Relaxed structures: Fr2PdH6

Films of Fr2PdH6 with (110) faces were cut to different thicknesses. Each has the bulk's composition, and bare surfaces. Indices refer to the conventional cell of the ordered crystal (Fm-3m). The in-plane lattice was held at the bulk's, and all atoms relaxed.

Fr2PdH6 (Fm-3m), relaxed in HSE06:
{"group": "Fm-3m", "cell": {"a": 9.204}, "sites": [["Fr", "8c", 0.25, 0.25, 0.25], ["H", "24e", 0, 0, 0.1766], ["Pd", "4a", 0, 0, 0]]}

Fr2PdH6 (Fm-3m), relaxed in PBEsol:
{"group": "Fm-3m", "cell": {"a": 9.026}, "sites": [["Fr", "8c", 0.25, 0.25, 0.25], ["H", "24e", 0, 0, 0.1808], ["Pd", "4a", 0, 0, 0]]}

The (110) surface of Fr2PdH6 (Fm-3m), 6.4 Å film, relaxed in HSE06:
18
Lattice="6.5105 0 0 0 9.2072 0 0 0 18.4997" pbc="T T F"
H 2.16 4.604 6.73
H 4.351 4.604 6.73
Fr 0 2.443 7.632
Fr 0 6.764 7.632
H 3.255 2.978 7.848
H 3.255 6.229 7.848
Pd 3.255 4.604 7.9
H 2.068 4.604 9.049
H 4.443 4.604 9.049
H 1.188 0 9.451
H 5.323 0 9.451
Pd 0 0 10.599
H 0 1.625 10.652
H 0 7.582 10.652
Fr 3.255 2.161 10.868
Fr 3.255 7.046 10.868
H 1.096 0 11.77
H 5.415 0 11.77

The (110) surface of Fr2PdH6 (Fm-3m), 6.4 Å film, relaxed in PBEsol:
18
Lattice="6.3826 0 0 0 9.0264 0 0 0 18.4997" pbc="T T F"
H 2.098 4.513 6.726
H 4.285 4.513 6.726
Fr 0 2.391 7.659
Fr 0 6.635 7.659
H 3.191 2.881 7.851
Pd 3.191 4.513 7.91
H 3.191 6.145 7.851
H 1.997 4.513 9.058
H 4.386 4.513 9.058
H 1.195 0 9.442
H 5.188 0 9.442
Pd 0 0 10.59
H 0 1.632 10.649
H 0 7.395 10.649
Fr 3.191 2.122 10.841
Fr 3.191 6.905 10.841
H 1.093 0 11.773
H 5.289 0 11.773

The (110) surface of Fr2PdH6 (Fm-3m), 6.4 Å film, relaxed in r2SCAN:
18
Lattice="6.4877 0 0 0 9.1751 0 0 0 18.4997" pbc="T T F"
H 2.146 4.588 6.702
H 4.341 4.588 6.702
Fr 0 2.42 7.638
Fr 0 6.755 7.638
H 3.244 2.957 7.826
H 3.244 6.218 7.826
Pd 3.244 4.588 7.877
H 2.052 4.588 9.027
H 4.436 4.588 9.027
H 1.192 0 9.472
H 5.296 0 9.472
Pd 0 0 10.623
H 0 1.63 10.673
H 0 7.545 10.673
Fr 3.244 2.167 10.862
Fr 3.244 7.008 10.862
H 1.097 0 11.797
H 5.39 0 11.797

The (110) surface of Fr2PdH6 (Fm-3m), 9.6 Å film, relaxed in HSE06:
27
Lattice="6.5105 0 0 0 9.2072 0 0 0 21.6911" pbc="T T F"
H 2.153 4.604 6.561
H 4.357 4.604 6.561
Fr 0 2.439 7.677
H 3.255 2.977 7.678
Pd 3.255 4.604 7.726
H 3.255 6.23 7.678
Fr 0 6.769 7.677
H 2.065 4.604 8.873
H 4.445 4.604 8.873
H 1.142 0 9.688
H 5.368 0 9.688
Pd 0 0 10.846
H 0 1.625 10.846
Fr 3.255 2.302 10.846
Fr 3.255 6.905 10.846
H 0 7.582 10.846
H 1.142 0 12.003
H 5.368 0 12.003
H 2.065 4.604 12.819
H 4.445 4.604 12.819
Fr 0 2.439 14.014
H 3.255 2.977 14.013
Pd 3.255 4.604 13.965
H 3.255 6.23 14.013
Fr 0 6.769 14.014
H 2.153 4.604 15.13
H 4.357 4.604 15.13

The (110) surface of Fr2PdH6 (Fm-3m), 9.6 Å film, relaxed in PBEsol:
27
Lattice="6.3826 0 0 0 9.0264 0 0 0 21.6911" pbc="T T F"
H 2.089 4.513 6.584
H 4.293 4.513 6.584
Fr 0 2.389 7.719
H 3.191 2.88 7.708
H 3.191 6.146 7.708
Fr 0 6.637 7.719
Pd 3.191 4.513 7.761
H 1.998 4.513 8.909
H 4.385 4.513 8.909
H 1.149 0 9.685
H 5.234 0 9.685
Pd 0 0 10.846
H 0 1.632 10.846
Fr 3.191 2.263 10.846
Fr 3.191 6.763 10.846
H 0 7.394 10.846
H 1.149 0 12.006
H 5.234 0 12.006
H 1.998 4.513 12.782
H 4.385 4.513 12.782
Pd 3.191 4.513 13.93
Fr 0 2.389 13.972
H 3.191 2.88 13.983
H 3.191 6.146 13.983
Fr 0 6.637 13.972
H 2.089 4.513 15.107
H 4.293 4.513 15.107

The (110) surface of Fr2PdH6 (Fm-3m), 9.6 Å film, relaxed in r2SCAN:
27
Lattice="6.4877 0 0 0 9.1751 0 0 0 21.6911" pbc="T T F"
H 2.138 4.588 6.561
H 4.349 4.588 6.561
Fr 0 2.415 7.683
H 3.244 2.956 7.683
Pd 3.244 4.588 7.729
H 3.244 6.219 7.683
Fr 0 6.76 7.683
H 2.051 4.588 8.879
H 4.437 4.588 8.879
H 1.146 0 9.685
H 5.342 0 9.685
Pd 0 0 10.846
H 0 1.63 10.846
Fr 3.244 2.296 10.846
Fr 3.244 6.879 10.846
H 0 7.545 10.846
H 1.146 0 12.006
H 5.342 0 12.006
H 2.051 4.588 12.812
H 4.437 4.588 12.812
Fr 0 2.415 14.008
H 3.244 2.956 14.008
Pd 3.244 4.588 13.962
H 3.244 6.219 14.008
Fr 0 6.76 14.008
H 2.138 4.588 15.13
H 4.349 4.588 15.13

The (110) surface of Fr2PdH6 (Fm-3m), 12.8 Å film, relaxed in HSE06:
36
Lattice="6.5105 0 0 0 9.2072 0 0 0 24.8824" pbc="T T F"
H 2.156 4.604 6.602
H 4.354 4.604 6.602
Fr 0 2.445 7.635
Fr 0 6.763 7.635
H 3.255 2.977 7.724
H 3.255 6.23 7.724
Pd 3.255 4.604 7.769
H 2.065 4.604 8.915
H 4.446 4.604 8.915
H 1.152 0 9.571
H 5.359 0 9.571
Pd 0 0 10.722
H 0 1.625 10.734
H 0 7.583 10.734
Fr 3.255 2.301 10.879
Fr 3.255 6.906 10.879
H 1.14 0 11.877
H 5.37 0 11.877
H 2.115 4.604 13.006
H 4.395 4.604 13.006
Fr 0 2.302 14.004
Fr 0 6.905 14.004
H 3.255 2.979 14.149
H 3.255 6.228 14.149
Pd 3.255 4.604 14.16
H 2.104 4.604 15.311
H 4.407 4.604 15.311
H 1.191 0 15.968
H 5.32 0 15.968
Pd 0 0 17.113
H 0 1.626 17.158
Fr 3.255 2.159 17.248
Fr 3.255 7.048 17.248
H 0 7.581 17.158
H 1.099 0 18.28
H 5.411 0 18.28

The (110) surface of Fr2PdH6 (Fm-3m), 12.8 Å film, relaxed in PBEsol:
36
Lattice="6.3826 0 0 0 9.0264 0 0 0 24.8824" pbc="T T F"
H 2.093 4.513 6.631
H 4.289 4.513 6.631
Fr 0 2.397 7.693
Fr 0 6.629 7.693
H 3.191 2.88 7.761
Pd 3.191 4.513 7.811
H 3.191 6.146 7.761
H 1.996 4.513 8.957
H 4.387 4.513 8.957
H 1.158 0 9.589
H 5.224 0 9.589
Pd 0 0 10.743
H 0 1.632 10.754
H 0 7.394 10.754
Fr 3.191 2.265 10.89
Fr 3.191 6.762 10.89
H 1.146 0 11.903
H 5.237 0 11.903
H 2.045 4.513 12.98
H 4.337 4.513 12.98
Fr 0 2.249 13.993
Fr 0 6.778 13.993
H 3.191 2.881 14.128
Pd 3.191 4.513 14.139
H 3.191 6.145 14.128
H 2.033 4.513 15.293
H 4.35 4.513 15.293
H 1.196 0 15.925
H 5.187 0 15.925
Pd 0 0 17.072
H 0 1.633 17.121
H 0 7.393 17.121
Fr 3.191 2.116 17.19
Fr 3.191 6.91 17.19
H 1.098 0 18.252
H 5.285 0 18.252

The (110) surface of Fr2PdH6 (Fm-3m), 12.8 Å film, relaxed in r2SCAN:
36
Lattice="6.4877 0 0 0 9.1751 0 0 0 24.8824" pbc="T T F"
H 2.142 4.588 6.601
H 4.346 4.588 6.601
Fr 0 2.424 7.654
H 3.244 2.957 7.728
H 3.244 6.218 7.728
Fr 0 6.751 7.654
Pd 3.244 4.588 7.772
H 2.05 4.588 8.92
H 4.438 4.588 8.92
H 1.157 0 9.59
H 5.331 0 9.59
Pd 0 0 10.743
H 0 1.629 10.754
H 0 7.546 10.754
Fr 3.244 2.295 10.88
Fr 3.244 6.88 10.88
H 1.143 0 11.901
H 5.345 0 11.901
H 2.101 4.588 12.981
H 4.387 4.588 12.981
Fr 0 2.293 14.002
Fr 0 6.882 14.002
H 3.244 2.958 14.128
Pd 3.244 4.588 14.139
H 3.244 6.217 14.128
H 2.087 4.588 15.292
H 4.401 4.588 15.292
H 1.194 0 15.962
H 5.294 0 15.962
Pd 0 0 17.111
H 0 1.631 17.154
Fr 3.244 2.163 17.229
Fr 3.244 7.012 17.229
H 0 7.544 17.154
H 1.102 0 18.281
H 5.386 0 18.281
